Relaxed surfaces of AcNbO4 (P2/c)

Miller indices refer to the conventional cell with roughly a = 5.4 Å, b = 5.8 Å, c = 5.6 Å, beta = 95.0°. A slab's termination, or an adsorbate's site, needn't be the most stable one. Unless it was free, the lattice is the bulk crystal's, which may come from another functional.

A (11-1) slab (8 Ac, 8 Nb and 32 O atoms), relaxed in PBEsol:
48
Lattice="7.3286 0 0 -3.5444 7.104 0 0 0 28.117" pbc="T T F"
O -1.379 3.214 7.849
O 1.431 0.254 8.284
O 2.847 2.693 8.413
O 0.6 6.871 8.77
O 3.309 5.211 8.864
Ac 6.464 0.622 8.988
Nb 4.648 3.795 9.017
Ac 0.934 4.312 9.055
Nb 2.753 0.975 9.264
O 4.627 2.182 10.081
O -1.387 4.678 10.059
O 0.845 2.095 10.232
O 2.577 0.521 11.192
O 6.393 0.281 11.436
O 1.403 5.028 11.459
Nb 0.803 1.558 12.131
O 3.993 4.473 12.282
Ac -0.951 5.369 12.377
Ac 4.485 1.898 12.482
O -0.51 2.791 12.555
Nb 2.706 5.766 12.592
O 2.132 2.297 13.203
O -2.875 6.983 13.23
O 0.948 6.754 13.555
O 2.597 5.308 14.562
O 4.957 2.662 14.914
O -0.909 5.079 14.887
Nb 0.838 6.296 15.525
O 0.271 2.167 15.562
Ac 2.603 3.061 15.635
Ac -2.834 6.694 15.74
O 3.096 0.485 15.835
Nb -1.043 3.4 15.986
O 0.696 4.678 16.681
O 2.141 7.034 16.658
O 4.511 4.437 16.925
O -1.085 2.863 17.885
O 2.462 2.777 18.036
O 1.147 0.28 18.058
Nb 4.336 3.983 18.853
Ac 6.155 0.646 19.062
Nb 2.441 1.164 19.1
Ac 0.625 4.336 19.129
O 2.944 5.192 19.348
O 0.236 6.851 19.253
O 4.242 2.265 19.704
O -1.671 4.705 19.833
O 1.139 1.744 20.268

A (010) slab (4 Ac, 4 Nb and 16 O atoms), relaxed in PBEsol:
24
Lattice="5.3842 0 0 -0.5599 5.5167 0 0 0 26.2128" pbc="T T F"
O 1.587 0.38 7.876
O 3.517 2.378 7.876
Ac -0.42 4.138 8.715
Nb 2.552 1.379 9.048
O 3.923 0.133 9.788
O 1.181 2.625 9.788
O 3.598 2.9 10.565
O 0.947 5.375 10.565
Nb 2.272 4.138 11.297
Ac -0.14 1.379 11.701
O 1.113 3.356 12.506
O 3.432 4.919 12.506
O 1.393 0.598 13.707
O 3.712 2.161 13.707
Ac -0.42 4.138 14.511
Nb 2.552 1.379 14.916
O 3.878 0.142 15.648
O 1.227 2.617 15.648
O 3.643 2.892 16.425
O 0.901 5.383 16.425
Nb 2.272 4.138 17.164
Ac -0.14 1.379 17.498
O 1.307 3.139 18.337
O 3.237 5.136 18.337

A (111) slab (8 Ac, 8 Nb and 32 O atoms), relaxed in PBEsol:
48
Lattice="7.9391 0 0 -4.0313 7.0368 0 0 0 28.2403" pbc="T T F"
O 5.925 0.919 7.737
O 1.688 4.244 8.709
O -1.366 4.953 8.787
O 0.347 1.886 9.09
Nb 6.457 0.751 9.379
Nb 0.059 3.794 9.382
Ac 4.183 4.019 9.408
Ac 2.26 0.354 9.481
O 3.852 6.36 9.578
O 4.762 0.157 10.129
O 6.127 2.592 10.122
O 2.802 2.538 10.901
O 0.21 4.247 11.18
O -2.014 6.73 11.747
O 4.592 4.31 11.875
O 6.994 0.357 11.996
Ac 0.603 6.362 12.44
Nb 4.296 6.181 12.523
Ac -1.314 2.842 12.563
Nb 2.902 2.988 12.702
O 4.318 1.733 13.143
O 1.225 2.417 13.248
O 2.606 4.909 13.197
O -0.989 5.024 13.942
O -3.422 6.593 14.298
O 6.334 2.164 14.993
O 0.922 6.709 15.043
O 3.241 2.847 15.097
Nb 4.657 1.593 15.538
Ac 0.934 1.738 15.677
Nb -0.768 5.436 15.718
Ac 2.925 5.255 15.8
O 0.565 4.224 16.244
O 2.967 0.271 16.365
O -2.397 4.888 16.493
O 7.35 0.333 17.06
O 4.757 2.043 17.339
O 1.433 1.989 18.119
O 2.797 4.423 18.111
O -0.323 5.258 18.662
Ac 3.377 0.562 18.832
Ac 5.299 4.226 18.759
Nb -0.439 0.786 18.858
Nb 1.103 3.829 18.861
O -0.727 2.694 19.15
O 5.872 0.336 19.531
O -3.045 6.664 19.453
O 1.634 3.662 20.504

A (001) slab (4 Ac, 4 Nb and 16 O atoms), relaxed in PBEsol with the first 8 atoms held:
24
Lattice="5.3842 0 0 0 5.8344 0 0 0 26.6787" pbc="T T F"
Ac 5.244 1.388 11.96
Nb 2.552 3.973 11.96
O 3.75 5.206 12.662
O 1.234 3.246 13.262
O 3.591 2.588 13.417
O 1.075 0.628 14.017
Nb 2.272 1.862 14.719
Ac 4.964 4.446 14.719
O 3.49 2.925 8.128
O 1.623 0.56 8.434
Ac 0.062 4.44 9.17
Nb 2.78 1.703 9.266
O 4.154 0.512 9.857
O 1.454 2.623 10.427
O 3.904 3.199 10.785
O 1.349 5.192 11.171
O 3.475 0.643 15.508
O 0.92 2.635 15.894
O 3.37 3.211 16.252
O 0.67 5.322 16.822
Nb 2.045 4.131 17.413
Ac 4.762 1.395 17.508
O 3.201 5.274 18.244
O 1.334 2.909 18.55
